Relaxed structures from a DFT study of an interstitial N2 molecule in amorphous In-Ga-Zn oxide (In:Ga:Zn = 3:2:1)

They can include metastable forms and reference structures, such as a clean host or a free molecule. Learned potentials proposed many of the starting structures, and made any amorphous part.

A periodic cell (Ga24In36N2O102Zn12), relaxed in r2SCAN:
176
Lattice="13.0751 0 0 0 13.0751 0 0 0 13.0751" pbc="T T T"
O 9.967 2.907 0.004
O 6.391 2.872 0.193
O 11.708 0.362 0.411
In 7.827 7.418 0.359
In 8.176 1.9 0.619
In 12.206 2.348 0.667
Zn 12.561 7.384 0.744
O 1.116 1.165 0.822
Zn 2.282 2.814 0.787
O 4.179 6.053 0.839
In 9.387 4.721 0.891
O 6.016 8.566 0.88
O 1.048 11.559 0.916
O 0.454 3.844 1.122
In 7.08 12.079 1.055
O 7.402 5.499 1.172
O 10.723 11.115 1.162
In 5.595 4.445 1.342
O 3.194 9.075 1.299
Ga 4.498 7.725 1.571
In 12.595 10.244 1.582
O 3.525 12.986 1.552
Ga 9.609 9.609 1.722
O 9.072 0.443 1.816
O 11.172 8.378 1.825
O 6.56 0.766 2.075
O 3.936 3.129 2.065
Ga 1.706 12.939 2.154
Zn 4.699 1.252 2.272
O 0.602 6.824 2.254
O 7.997 10.757 2.284
O 10.904 5.068 2.404
O 8.538 8.042 2.38
In 10.95 12.915 2.411
O 8.601 3.209 2.475
Ga 3.366 10.315 2.73
In 0.016 4.909 2.799
O 11.764 2.057 2.876
In 6.772 9.099 2.991
O 5.175 10.626 2.956
O 12.884 12.616 3.133
In 10.236 6.978 3.239
O 5.346 7.544 3.249
Zn 10.367 3.403 3.392
O 1.699 1.292 3.498
O 5.651 4.653 3.499
O 2.345 11.65 3.484
In 8.118 1.024 3.597
O 0.016 9.764 3.588
O 1.834 4.359 3.675
O 10.073 10.026 3.683
Ga 3.661 4.118 3.811
Zn 7.638 4.44 3.761
In 1.125 7.922 3.835
O 2.909 8.995 3.97
Ga 12.993 1.322 4.111
Zn 8.661 11.256 4.161
O 4.702 0.587 4.308
O 8.952 5.74 4.345
O 9.893 12.902 4.297
Ga 5.377 6.282 4.605
Ga 11.478 9.461 4.633
In 5.527 11.678 4.691
Ga 2.975 1.144 4.761
O 11.602 7.646 4.784
In 0.686 11.509 4.82
O 7.446 2.558 4.872
O 12.377 4.97 4.948
O 7.215 9.931 4.901
O 3.73 5.65 5.043
O 7.314 12.666 5
O 3.683 2.825 5.206
O 10.314 2.752 5.216
Zn 1.377 4.22 5.486
O 0.27 2.554 5.595
O 12.674 0.147 5.656
Ga 3.033 9.411 5.743
In 5.582 2.011 5.754
O 1.382 7.433 5.781
O 6.581 6.157 5.937
Ga 11.776 3.531 5.989
O 11.949 10.633 5.979
O 4.269 10.882 6.124
O 2.277 0.253 6.189
In 10.751 12.556 6.204
Ga 8.741 2.658 6.253
In 8.664 6.35 6.342
O 1.595 10.366 6.342
In 12.602 6.556 6.433
Ga 8.106 9.737 6.528
O 4.092 8.207 6.592
O 9.185 8.341 6.748
O 9.214 11.241 6.908
Zn 0.7 1.121 7.004
O 8.648 4.286 6.957
In 2.986 6.412 6.992
O 8.978 1.057 7.108
O 5.563 0.275 7.171
O 1.183 5.108 7.168
In 7.517 12.538 7.249
O 6.198 2.974 7.45
O 10.647 6.258 7.471
In 3.5 12.362 7.55
Zn 6.33 4.977 7.582
O 6.831 10.5 7.633
In 0.071 10.017 7.73
O 11.673 3.699 7.785
In 5.053 9.538 7.869
O 4.472 5.35 8.09
O 12.817 7.921 8.059
O 11.074 12.915 8.282
In 10.594 8.069 8.544
In 9.831 4.577 8.645
O 7.802 6.071 8.553
O 0.54 1.714 8.787
In 0.451 3.881 8.793
O 0.909 11.711 8.806
In 5.456 1.645 8.906
O 11.405 10.017 8.904
O 3.617 10.722 8.86
O 3.553 0.751 9.005
Ga 9.716 1.008 9.037
O 2.624 7.341 8.952
Zn 9.921 11.261 8.955
O 5.617 8.042 9.192
O 8.397 12.676 9.297
O 9.37 2.706 9.517
O 2.42 3.599 9.482
Ga 3.995 4.505 9.628
Ga 7.332 7.446 9.649
O 8.848 8.559 9.63
In 12.625 0.079 9.8
In 0.779 7.268 9.958
Ga 2.121 10.877 9.953
Ga 4.079 7.469 10.062
O 5.138 3.222 10.205
O 0.271 5.297 10.291
In 2.375 1.767 10.378
O 1.017 9.386 10.367
O 10.411 4.909 10.559
O 11.569 7.74 10.594
O 6.059 0.656 10.671
O 10.744 0.785 10.705
Ga 7.332 12.471 10.849
O 4.183 5.834 10.935
O 7.109 10.645 10.895
N 7.08 5.046 10.963
O 9.977 10.748 10.979
Zn 10.619 2.928 11.103
In 12.027 9.763 11.064
O 1.119 0.384 11.182
Ga 8.589 9.515 11.238
N 7.779 4.349 11.434
O 7.123 7.952 11.465
O 3.984 8.675 11.465
Ga 10.943 6.284 11.571
O 12.369 11.732 11.564
O 12.522 2.995 11.732
O 2.682 11.123 11.689
Zn 5.38 2.199 11.816
O 1.776 7.113 12.038
Ga 0.375 4.57 12.096
In 5.701 9.585 12.066
O 3.574 1.554 12.153
In 10.36 12.398 12.246
O 2.225 4.219 12.395
Ga 3.047 5.85 12.412
In 2.111 9.171 12.46
O 8.228 12.971 12.456
In 3.745 12.624 12.616
O 12.259 5.833 12.774
O 9.599 6.438 12.84
Ga 0.383 12.818 12.753
O 5.504 11.524 12.916
O 0.001 9.113 12.963
O 8.797 9.314 13.069

A periodic cell (Ga24In36N2O102Zn12), relaxed in HSE06:
176
Lattice="13.0751 0 0 0 13.0751 0 0 0 13.0751" pbc="T T T"
O 9.933 2.926 0.015
O 6.373 2.856 0.218
In 7.832 7.416 0.349
O 11.696 0.372 0.402
In 8.168 1.922 0.653
In 12.189 2.35 0.679
O 1.109 1.187 0.83
O 4.185 6.054 0.838
Zn 12.561 7.389 0.767
Zn 2.188 2.91 0.948
In 9.383 4.736 0.914
O 6.021 8.561 0.874
O 1.035 11.585 0.904
In 7.097 12.086 1.036
O 7.393 5.499 1.135
O 0.386 3.838 1.217
O 10.728 11.118 1.178
In 5.595 4.451 1.34
O 3.195 9.066 1.3
O 3.518 12.995 1.548
Ga 4.507 7.725 1.564
In 12.598 10.262 1.565
Ga 9.613 9.599 1.718
O 9.073 0.478 1.839
O 11.161 8.37 1.834
O 6.565 0.747 2.079
O 3.928 3.146 2.087
Ga 1.705 12.942 2.142
Zn 4.702 1.256 2.257
O 0.597 6.835 2.288
O 7.99 10.759 2.266
O 10.881 5.084 2.433
O 8.525 8.039 2.369
In 10.943 12.92 2.405
O 8.595 3.237 2.478
Ga 3.363 10.296 2.733
O 11.739 2.017 2.884
In 13.073 4.947 2.852
In 6.774 9.101 2.977
O 5.164 10.61 2.968
O 12.87 12.604 3.123
O 5.345 7.555 3.244
In 10.209 6.989 3.255
Zn 10.364 3.382 3.388
O 1.698 1.269 3.507
O 5.656 4.668 3.486
O 2.327 11.63 3.458
In 8.108 0.997 3.612
O 0.004 9.755 3.565
O 1.836 4.36 3.68
O 10.055 9.993 3.679
Ga 3.663 4.13 3.826
Zn 7.642 4.453 3.773
In 1.127 7.938 3.853
O 2.903 8.997 3.989
Ga 12.989 1.301 4.104
Zn 8.66 11.238 4.15
O 4.71 0.585 4.312
O 9.895 12.881 4.298
O 8.924 5.779 4.37
Ga 5.377 6.287 4.59
Ga 11.473 9.447 4.608
In 5.531 11.68 4.671
Ga 2.985 1.143 4.759
O 11.583 7.64 4.789
In 0.674 11.489 4.786
O 7.454 2.537 4.873
O 7.215 9.918 4.886
O 12.381 4.964 4.968
O 3.738 5.658 5.047
O 7.311 12.646 4.992
O 3.704 2.818 5.194
O 10.31 2.758 5.224
Zn 1.37 4.211 5.49
O 12.69 0.117 5.641
O 0.26 2.536 5.581
In 5.589 2.012 5.748
Ga 3.052 9.461 5.746
O 1.352 7.376 5.769
O 6.564 6.159 5.932
Ga 11.78 3.515 5.989
O 11.94 10.615 5.957
O 4.278 10.911 6.115
O 2.319 0.264 6.203
In 10.768 12.518 6.184
Ga 8.737 2.665 6.261
O 1.56 10.345 6.305
In 8.635 6.347 6.373
In 12.585 6.551 6.442
Ga 8.092 9.731 6.514
O 4.055 8.243 6.626
O 9.146 8.329 6.78
O 9.206 11.233 6.877
Zn 0.716 1.1 6.986
O 8.69 4.291 6.971
In 2.971 6.429 6.994
O 8.952 1.067 7.119
O 5.606 0.297 7.168
O 1.204 5.092 7.176
In 7.535 12.53 7.239
O 6.194 3 7.423
O 10.647 6.274 7.487
In 3.575 12.401 7.54
Zn 6.28 5.007 7.585
O 6.813 10.5 7.61
In 0.055 10.012 7.709
O 11.717 3.724 7.777
In 5.046 9.544 7.894
O 4.421 5.344 8.098
O 12.817 7.926 8.054
O 11.085 12.914 8.246
O 7.753 6.086 8.543
In 9.891 4.567 8.633
In 10.587 8.069 8.556
O 0.552 1.704 8.766
In 0.491 3.867 8.784
O 3.609 10.753 8.838
O 0.876 11.68 8.816
In 5.5 1.686 8.894
O 11.402 10.005 8.893
O 3.603 0.792 8.964
Ga 9.733 0.996 9.015
O 2.618 7.34 8.965
Zn 9.939 11.261 8.95
O 5.599 8.053 9.21
O 8.437 12.647 9.281
O 9.437 2.7 9.492
O 2.408 3.584 9.57
Ga 3.979 4.5 9.643
O 8.851 8.544 9.648
Ga 7.322 7.455 9.652
In 12.629 0.079 9.784
In 0.774 7.268 9.949
Ga 2.114 10.861 9.938
Ga 4.063 7.469 10.082
O 5.152 3.24 10.197
O 0.275 5.295 10.268
In 2.412 1.717 10.368
O 1.018 9.374 10.373
O 6.177 0.709 10.611
O 10.399 4.932 10.551
O 11.57 7.751 10.598
O 10.757 0.756 10.679
Ga 7.379 12.475 10.838
O 4.165 5.831 10.946
O 7.127 10.655 10.912
N 7.134 5.053 11.002
O 9.999 10.733 10.99
Zn 10.602 2.943 11.114
In 12.044 9.766 11.058
O 1.087 0.417 11.176
Ga 8.601 9.516 11.243
N 7.754 4.23 11.349
O 7.122 7.965 11.467
O 3.995 8.697 11.466
Ga 10.938 6.294 11.573
O 12.376 11.729 11.566
O 2.662 11.117 11.677
Zn 5.414 2.18 11.791
O 12.486 3.022 11.773
O 1.795 7.125 12.018
O 3.648 1.445 12.061
Ga 0.357 4.587 12.062
In 5.72 9.58 12.067
In 10.378 12.397 12.227
Ga 3.036 5.85 12.426
O 2.171 4.248 12.482
In 2.115 9.166 12.452
O 8.252 12.96 12.464
In 3.744 12.574 12.637
Ga 0.375 12.844 12.747
O 12.273 5.859 12.758
O 9.598 6.427 12.843
O 5.516 11.511 12.922
O 0.015 9.118 12.976
O 8.81 9.297 13.067
